Relaxed point defects in Na3LaO3 (R-3)

Each is one defect in a periodic cell, named by the atoms that it adds and removes. Nearby atoms may have rearranged, and its site needn't be the most stable one. Unless it was free, the lattice is the bulk crystal's, which may come from another functional.

One interstitial H atom (HLa8Na24O24, charge +1), loosely relaxed in r2SCAN+rVV10:
57
Lattice="-6.5912 -3.8054 5.7491 0 7.6108 5.7491 -6.5912 3.8054 -5.7491" pbc="T T T"
La -6.58 3.786 -2.828
O -7.345 1.965 -1.513
O -4.634 4.091 -1.498
O -7.805 5.386 -1.507
Na -9.103 3.518 -0.887
Na -5.079 1.773 -0.85
Na -5.562 6.109 -0.831
Na -10.904 -0.389 0.797
Na -7.421 2.22 0.769
Na -11.355 3.929 0.793
Na -7.591 5.314 0.816
Na -4.062 7.882 0.839
Na -4.286 -0.418 0.912
Na -0.82 2.209 0.909
Na -4.817 3.928 0.881
Na -8.041 9.598 0.891
O -11.852 1.656 1.397
O -8.654 0.309 1.489
O -2.078 0.319 1.531
O -5.286 1.671 1.491
O -9.126 3.732 1.459
O -2.53 3.751 1.521
O -5.346 6.043 1.507
O -8.532 7.336 1.502
O -5.796 9.435 1.508
La -6.555 0.161 2.819
La -9.911 1.908 2.777
La -6.563 7.596 2.836
La -3.254 1.93 2.859
La -9.836 5.682 2.915
La -3.284 5.708 2.94
H -8.264 -1.828 3.555
O -4.654 0.257 4.219
O -7.784 1.572 4.243
O -10.618 3.854 4.235
O -11.11 7.266 4.217
O -7.637 -1.809 4.296
O -4.029 3.876 4.273
O -7.899 5.949 4.251
O -1.282 5.967 4.261
O -4.479 7.255 4.315
Na -5.112 -2.012 4.786
Na -5.568 2.321 4.896
Na -8.387 3.663 4.898
Na -1.773 3.701 4.914
Na -12.358 5.401 4.931
Na -5.777 5.433 4.945
Na -8.877 7.997 4.873
Na -9.157 -0.105 5.004
Na -2.306 7.867 5.029
Na -8.046 5.827 6.543
Na -7.593 1.503 6.571
Na -4.052 4.078 6.598
O -5.376 2.214 7.192
O -8.528 3.565 7.252
O -5.854 5.654 7.346
La -6.529 3.677 8.519

One interstitial H atom (HLa8Na24O24, charge -1), relaxed in r2SCAN+rVV10:
57
Lattice="-6.5912 -3.8054 5.7491 0 7.6108 5.7491 -6.5912 3.8054 -5.7491" pbc="T T T"
La -6.598 3.814 -2.797
O -7.256 1.915 -1.502
O -4.621 4.051 -1.493
O -7.832 5.375 -1.463
Na -5.543 6.099 -0.906
Na -5.056 1.788 -0.843
Na -9.095 3.518 -0.821
H -9.889 1.893 0.174
Na -4.322 -0.4 0.845
Na -10.938 -0.307 0.789
Na -7.44 2.117 0.805
Na -0.852 2.189 0.847
Na -11.289 3.91 0.801
Na -4.801 3.925 0.824
Na -7.56 5.356 0.846
Na -4.084 7.907 0.826
Na -8.065 9.653 0.843
O -2.131 0.321 1.485
O -5.283 1.645 1.473
O -2.559 3.747 1.474
O -5.36 6.053 1.471
O -8.54 7.397 1.487
O -5.818 9.464 1.475
O -8.628 0.152 1.668
O -12.029 1.692 1.679
O -9.001 3.866 1.666
La -9.883 1.904 2.679
La -3.322 1.897 2.828
La -6.579 7.638 2.828
La -6.594 -0.012 2.948
La -9.872 5.71 2.947
La -3.295 5.708 2.895
O -4.619 0.359 4.239
O -11.187 7.228 4.236
O -7.326 -1.864 4.286
O -7.787 1.575 4.257
O -10.653 3.884 4.253
O -4.069 3.891 4.25
O -1.334 5.946 4.254
O -7.9 5.995 4.286
O -4.482 7.282 4.257
Na -8.422 3.656 4.843
Na -5.079 -2.026 4.903
Na -9.094 -0.244 4.854
Na -5.608 2.331 4.904
Na -1.828 3.683 4.902
Na -12.396 5.386 4.905
Na -5.78 5.447 4.909
Na -8.867 8.013 4.947
Na -2.274 7.991 4.904
Na -7.587 1.488 6.577
Na -4.081 4.062 6.59
Na -8.057 5.768 6.601
O -5.371 2.21 7.219
O -8.556 3.52 7.221
O -5.794 5.599 7.244
La -6.573 3.776 8.576

One interstitial H atom (HLa8Na24O24, atomic moments summing to 0.3 μB), loosely relaxed in r2SCAN+rVV10:
57
Lattice="-6.5912 -3.8054 5.7491 0 7.6108 5.7491 -6.5912 3.8054 -5.7491" pbc="T T T"
La -6.573 3.802 -2.831
O -7.322 1.976 -1.526
O -4.676 4.172 -1.478
O -7.812 5.397 -1.506
Na -4.999 1.776 -0.913
Na -9.097 3.523 -0.895
Na -5.566 6.159 -0.819
Na -7.377 2.263 0.747
Na -10.877 -0.41 0.826
Na -11.348 3.923 0.786
Na -7.597 5.335 0.811
Na -4.306 -0.426 0.879
Na -0.811 2.191 0.93
Na -4.812 3.937 0.867
Na -4.034 7.917 0.88
Na -8.068 9.61 0.884
O -8.62 0.442 1.409
O -11.835 1.648 1.42
O -2.093 0.305 1.53
O -5.276 1.661 1.471
O -2.545 3.733 1.511
O -9.126 3.764 1.456
O -5.355 6.056 1.502
O -8.544 7.345 1.496
O -5.847 9.44 1.49
La -6.582 0.133 2.804
La -9.894 1.911 2.775
La -3.271 1.914 2.844
La -6.57 7.598 2.843
La -9.85 5.695 2.921
La -3.293 5.7 2.932
H -8.211 -1.836 3.772
O -4.649 0.256 4.206
O -7.796 1.555 4.223
O -10.623 3.883 4.247
O -11.113 7.271 4.219
O -4.038 3.853 4.272
O -7.922 5.952 4.275
O -1.301 5.965 4.263
O -4.537 7.175 4.318
O -7.41 -1.812 4.392
Na -5.11 -2.024 4.814
Na -5.578 2.306 4.893
Na -8.397 3.65 4.895
Na -1.784 3.707 4.905
Na -12.365 5.434 4.935
Na -8.869 8.019 4.865
Na -9.179 -0.17 4.963
Na -5.817 5.397 4.959
Na -2.315 7.908 4.997
Na -7.584 1.43 6.544
Na -4.066 4.07 6.594
Na -8.117 5.84 6.617
O -5.369 2.205 7.194
O -8.496 3.424 7.183
O -5.868 5.642 7.317
La -6.57 3.684 8.5
